Relaxed surfaces of SrLa3Al2Ir2O12 (R-3)

Miller indices refer to the conventional cell with roughly a = 11.1 Å, c = 13.3 Å. A slab's termination, or an adsorbate's site, needn't be the most stable one. Unless it was free, the lattice is the bulk crystal's, which may come from another functional.

A (11-20) slab (8 Al, 8 Ir, 12 La, 48 O and 4 Sr atoms, net moment 3.6 μB), relaxed in r2SCAN with the first 32 atoms held:
80
Lattice="7.7622 0 0 -0.2812 10.8738 0 0 0 26.5388" pbc="T T F"
O 1.733 10.815 11.543
O 1.866 5.455 11.555
Ir 0 0 11.886
Al 3.881 0 11.886
Sr 1.865 2.711 11.886
La 5.755 2.714 11.888
Ir -0.141 5.437 11.886
Al 3.74 5.437 11.886
La 1.726 8.16 11.884
Sr 5.616 8.163 11.886
O 5.748 0.059 12.23
O 5.614 5.419 12.217
O 3.639 1.433 13.099
O 3.458 6.903 13.066
O 0.072 3.886 13.173
O 0.042 9.325 13.181
O 3.55 4.296 13.397
O 3.362 9.691 13.358
O 0.167 1.212 13.524
O 0.016 6.653 13.509
O 5.818 2.662 14.33
O 5.678 8.178 14.385
La 1.657 10.873 14.649
La 5.827 -0.001 14.651
Al -0.07 2.718 14.655
Ir 3.811 2.718 14.655
La 1.795 5.438 14.659
La 5.683 5.438 14.661
Al -0.211 8.155 14.655
Ir 3.67 8.155 14.655
O 1.662 8.133 14.925
O 1.804 2.775 14.981
O 3.813 4.548 7.996
O 3.686 9.984 8.031
O 0.167 1.109 8.192
O 0.011 6.544 8.191
O 5.898 2.73 8.719
O 5.746 8.142 8.721
La 5.923 0.115 8.943
La 5.759 5.53 8.941
La 2.04 0.063 9.12
Ir 3.93 2.924 9.1
La 1.884 5.482 9.108
Ir 3.808 8.346 9.111
Al -0.011 2.589 9.233
Al -0.168 8.017 9.24
O 1.807 2.993 9.299
O 1.689 8.401 9.337
O 7.321 9.699 10.112
O 7.417 4.25 10.152
O 4.124 1.135 10.329
O 3.946 6.545 10.302
O 7.521 1.644 10.749
O 7.475 7.089 10.767
O 3.708 9.255 10.849
O 3.907 3.815 10.856
O 7.54 4.36 15.675
O 7.411 9.793 15.682
O 4 1.054 15.773
O 3.896 6.5 15.781
O 7.539 1.571 16.224
O 7.321 6.979 16.203
O 3.973 3.915 16.399
O 3.869 9.36 16.393
O 1.665 10.687 17.131
O 1.858 5.214 17.162
Al 3.848 0.132 17.307
Al 3.723 5.546 17.302
La 1.853 2.617 17.435
Ir 7.365 10.685 17.443
Ir 7.561 5.236 17.45
Sr 1.68 8.083 17.469
La 5.506 8.019 17.603
Sr 5.679 2.625 17.703
O 5.625 5.418 17.752
O 5.433 10.86 17.798
O 3.584 1.533 18.381
O 3.653 6.965 18.383
O -0.005 3.768 18.599
O 7.444 9.174 18.563

A (01-12) slab (8 Al, 8 Ir, 12 La, 48 O and 4 Sr atoms, net moment 3.6 μB), relaxed in r2SCAN with the first 32 atoms held:
80
Lattice="7.7622 0 0 0 11.0763 0 0 0 26.2978" pbc="T T F"
O 5.677 3.095 11.698
Sr 1.724 5.538 11.747
O 1.662 8.037 11.732
La 1.726 0.002 11.76
Sr 5.616 0 11.763
O 1.663 2.444 11.812
Ir 3.67 2.769 11.755
Al 7.551 2.769 11.755
La 5.614 5.536 11.75
Ir 3.67 8.307 11.755
Al 7.551 8.307 11.755
O 5.678 8.577 11.778
O 7.694 4.251 12.923
O 0.042 9.782 12.924
O 3.842 1.213 13.041
O 3.882 6.718 13.007
O 7.314 1.638 13.262
O 3.41 4.027 13.333
O 7.325 7.161 13.257
O 3.362 9.604 13.291
O 1.733 0.343 14.414
Al 3.6 0 14.473
Ir 7.481 0 14.473
La 1.654 2.765 14.474
La 5.543 2.763 14.475
O 5.474 5.207 14.456
Al 3.6 5.538 14.473
Ir 7.481 5.538 14.473
O 1.726 5.87 14.491
La 1.657 8.313 14.472
La 5.545 8.311 14.473
O 5.466 10.733 14.533
O 7.599 1.842 7.954
O 7.614 7.449 8.007
O 3.761 3.844 8.096
O 3.666 9.419 8.125
O 1.934 5.716 8.74
O 5.612 10.981 8.939
Ir 7.619 0.194 8.99
La 1.885 2.797 9.02
La 5.724 2.896 9.004
Ir 7.723 5.744 9.035
La 1.846 8.324 9.014
La 5.712 8.395 9.033
O 1.907 0.329 9.067
Al 3.751 5.356 9.115
O 5.633 5.472 9.099
Al 3.747 10.916 9.147
O 3.922 1.566 10.022
O 3.828 7.076 10.02
O 0.034 3.911 10.193
O 7.736 9.489 10.193
O 3.565 4.445 10.643
O 7.463 1.15 10.7
O 7.278 6.775 10.652
O 3.546 9.995 10.674
O 3.73 1.648 15.535
O 3.71 7.197 15.501
O 7.575 9.368 15.547
O 7.575 3.837 15.554
O 3.384 4.373 16.033
O 3.419 9.888 16.008
O 7.209 1.233 16.176
O 7.323 6.762 16.195
O 1.543 2.482 17.095
Al 7.443 2.92 17.095
O 5.509 8.35 17.09
Al 7.429 8.456 17.087
O 5.549 2.845 17.223
La 1.519 5.498 17.208
O 1.505 8.047 17.209
Ir 3.517 8.124 17.242
La 5.507 10.933 17.233
Ir 3.552 2.59 17.26
Sr 5.493 5.432 17.291
Sr 1.545 11.041 17.264
O 7.603 4.359 18.146
O 7.333 9.896 18.138
O 3.655 1.06 18.334
O 3.52 6.632 18.353

A (10-14) slab (16 Al, 16 Ir, 24 La, 96 O and 8 Sr atoms, net moment 9.5 μB), relaxed in r2SCAN with the first 50 atoms held:
160
Lattice="11.0763 0 0 0 13.5254 0 0 0 28.0406" pbc="T T F"
O 2.499 10.327 11.759
O 1.213 5.628 12.348
O 6.718 5.577 12.336
O 4.244 12.249 12.353
O 9.79 12.313 12.442
O 4.027 6.12 12.523
O 1.622 12.802 12.54
O 7.176 12.812 12.546
O 9.604 6.115 12.586
La 2.773 1.312 13.248
La 8.301 1.315 13.249
O 0.343 7.987 13.227
O 5.87 8.053 13.187
O 10.745 1.341 13.315
O 5.195 1.407 13.276
Ir 2.769 4.697 13.251
Ir 8.307 4.697 13.251
La 2.765 8.082 13.255
La 8.313 8.079 13.254
Al 2.769 11.459 13.251
Al 8.307 11.459 13.251
O 7.01 3.278 13.917
O 1.511 3.274 13.98
O 3.916 10.117 13.962
O 9.438 10.107 13.956
O 6.825 10.606 14.06
O 4.326 3.765 14.154
O 9.896 3.816 14.167
O 1.295 10.67 14.15
O 3.039 12.592 14.744
Al 0 2.469 14.811
Al 5.538 2.469 14.811
Sr 5.538 5.848 14.82
La 0.002 5.857 14.811
O 2.444 5.936 14.831
Ir 0 9.232 14.811
Ir 5.538 9.232 14.811
O 8.633 12.528 14.792
Sr 5.538 12.617 14.803
La 11.074 12.607 14.812
O 8.037 5.873 14.879
O 1.18 1.123 15.456
O 6.751 1.174 15.469
O 9.782 7.795 15.473
O 9.565 1.665 15.643
O 4.251 7.859 15.562
O 4.066 1.66 15.706
O 7.161 8.347 15.66
O 1.638 8.357 15.666
O 0.331 3.598 16.308
O 5.719 5.278 7.114
O 5.599 12.161 7.355
O 10.986 12.515 7.542
Sr 5.869 0.765 8.063
Ir 5.639 3.971 8.25
O 1.273 5.954 8.308
La 0.143 0.976 8.495
Sr 5.757 7.793 8.476
O 1.607 3.191 8.745
O 8.541 7.653 8.677
O 3.295 7.958 8.682
Al 5.571 11.241 8.749
O 2.46 0.763 8.789
O 8.222 0.951 8.787
La 10.962 7.937 8.771
Al 0.005 11.323 8.76
O 4.354 2.918 9.012
Ir 0.269 4.495 8.953
O 1.19 10.034 9.102
O 6.66 9.955 9.246
O 9.594 10.516 9.238
O 9.973 3.154 9.344
O 7.122 3.662 9.339
O 4.08 10.621 9.494
Al 2.753 2.18 9.947
Al 8.383 2.268 10.042
O 5.92 12.502 10.045
La 2.962 5.878 10.121
O 10.51 5.872 10.087
Ir 8.327 9.118 10.07
Ir 2.793 9.169 10.065
O 0.309 12.483 10.106
O 5.329 6.008 10.156
La 2.83 12.546 10.229
La 8.369 12.568 10.174
La 8.143 5.738 10.271
O 1.458 7.705 10.733
O 3.938 1.14 10.952
O 9.463 1.082 11.006
O 7.092 7.807 10.974
O 9.943 8.251 11.001
O 1.325 1.608 11.053
O 6.856 1.636 11.079
O 4.274 8.345 11.157
O 3.078 3.657 11.37
O 8.514 3.573 11.533
Ir 0.02 0.178 11.722
Ir 5.561 0.185 11.683
La 5.508 3.495 11.72
Al 0.008 6.911 11.733
Al 5.525 6.956 11.71
La 5.569 10.297 11.748
O 8.024 10.397 11.669
Sr 11.029 3.489 11.83
Sr 0.003 10.303 11.795
La 2.749 3.644 16.288
La 8.306 3.66 16.268
Al 2.798 6.984 16.341
Al 8.317 7.01 16.337
La 2.838 10.421 16.339
La 8.335 10.447 16.282
Ir 2.736 0.208 16.38
Ir 8.289 0.245 16.351
O 5.915 3.566 16.38
O 10.767 10.455 16.429
O 5.281 10.243 16.759
O 4.007 5.549 16.944
O 9.486 5.638 17.04
O 1.459 12.291 16.999
O 1.324 6.08 17.146
O 7.023 12.306 17.053
O 4.286 12.742 17.22
O 9.894 12.895 17.15
O 6.883 6.16 17.329
La 5.481 1.343 17.808
Sr 0.116 8.215 17.778
Sr 10.98 1.457 17.902
O 7.947 1.551 17.892
O 3.015 7.877 17.936
O 8.814 8.012 17.948
O 2.421 1.388 18.03
Ir 5.497 4.738 18.04
Ir 0.009 4.804 17.991
La 5.42 7.989 17.966
Al 10.979 11.647 18.003
Al 5.548 11.709 18.148
O 4.243 3.261 18.633
O 1.252 10.269 18.604
O 9.385 10.791 18.634
O 9.692 3.516 18.753
O 1.662 3.944 18.905
O 7.08 3.908 19.042
Ir 7.99 9.387 19.094
O 3.952 10.967 19.143
Al 2.749 2.628 19.308
Al 8.293 2.615 19.307
La 8.455 6.009 19.334
O 5.864 13.157 19.271
O 4.815 5.929 19.427
La 2.497 6.158 19.421
O 10.886 6.206 19.438
O 6.708 10.733 19.359
O 0.215 12.841 19.359
La 8.202 12.903 19.507
La 2.39 13.087 19.737
O 6.998 7.863 19.751
Ir 2.63 9.866 19.788
O 8.501 1.376 20.457
O 2.679 1.551 20.625
O 2.444 8.493 20.849

A (10-11) slab (8 Al, 8 Ir, 12 La, 48 O and 4 Sr atoms, net moment 3.7 μB), relaxed in r2SCAN with the first 37 atoms held:
80
Lattice="7.7622 0 0 -0.1406 7.7609 0 0 0 29.5601" pbc="T T F"
Sr 1.724 1.756 11.767
La 5.614 1.756 11.77
O 3.882 3.481 11.839
La 1.657 5.645 11.767
La 5.545 5.644 11.769
O -0.114 7.298 11.844
O 5.536 7.739 13.443
O 7.694 1.661 13.507
O 1.726 3.914 13.492
O 3.79 5.543 13.467
Al 3.6 3.666 13.712
Ir 7.481 3.666 13.712
Ir 3.53 7.546 13.712
Al 7.411 7.546 13.712
O 5.474 3.417 13.932
O 7.268 5.67 13.917
O 3.41 1.788 13.957
O 1.523 7.354 13.981
O 7.314 0.034 15.58
O 3.317 3.851 15.585
La 1.654 1.687 15.655
La 5.543 1.686 15.657
O 7.637 3.36 15.717
La 1.586 5.575 15.654
Sr 5.475 5.575 15.657
O 3.702 7.336 15.72
O 1.593 7.678 17.309
O 3.838 1.592 17.404
O 5.538 3.803 17.419
O -0.099 5.466 17.393
Ir 3.53 3.594 17.592
Al 7.411 3.594 17.592
Al 3.459 7.474 17.592
Ir 7.34 7.474 17.592
O 7.158 1.723 17.79
O 1.521 3.386 17.765
O 3.221 5.596 17.779
O 7.564 0.105 7.673
O 3.484 3.773 7.653
O 7.699 3.392 7.806
O 3.688 7.356 7.822
La 5.847 1.823 8.044
La 1.98 5.689 8.036
Sr 5.705 5.81 7.986
La 1.8 1.882 8.071
O 5.708 3.961 9.538
O 0.14 5.588 9.499
O 1.91 0.09 9.562
O 4.062 1.692 9.555
Ir 3.686 3.692 9.753
Al 7.557 3.751 9.773
Al 3.634 7.609 9.792
Ir 7.515 7.6 9.762
O 1.647 3.437 9.889
O 5.482 7.332 9.934
O 7.266 1.85 9.973
O 3.333 5.708 9.969
O 3.58 0.006 11.639
O 7.349 3.995 11.633
O 5.334 7.265 17.885
O 3.706 3.4 19.537
O 7.213 3.813 19.525
O 7.513 7.236 19.542
O 3.245 7.625 19.523
Sr 1.569 1.622 19.637
La 5.46 1.613 19.669
La 1.512 5.498 19.679
La 5.384 5.514 19.674
O 3.482 5.438 21.238
O 5.422 7.457 21.224
O 7.396 1.553 21.278
Al 3.495 3.522 21.341
O 1.618 3.608 21.277
Al 7.338 7.436 21.343
O 3.522 1.68 21.543
O 5.375 3.531 21.474
Ir 7.363 3.567 21.461
O 7.285 5.56 21.485
Ir 3.378 7.477 21.471
O 1.421 7.371 21.566
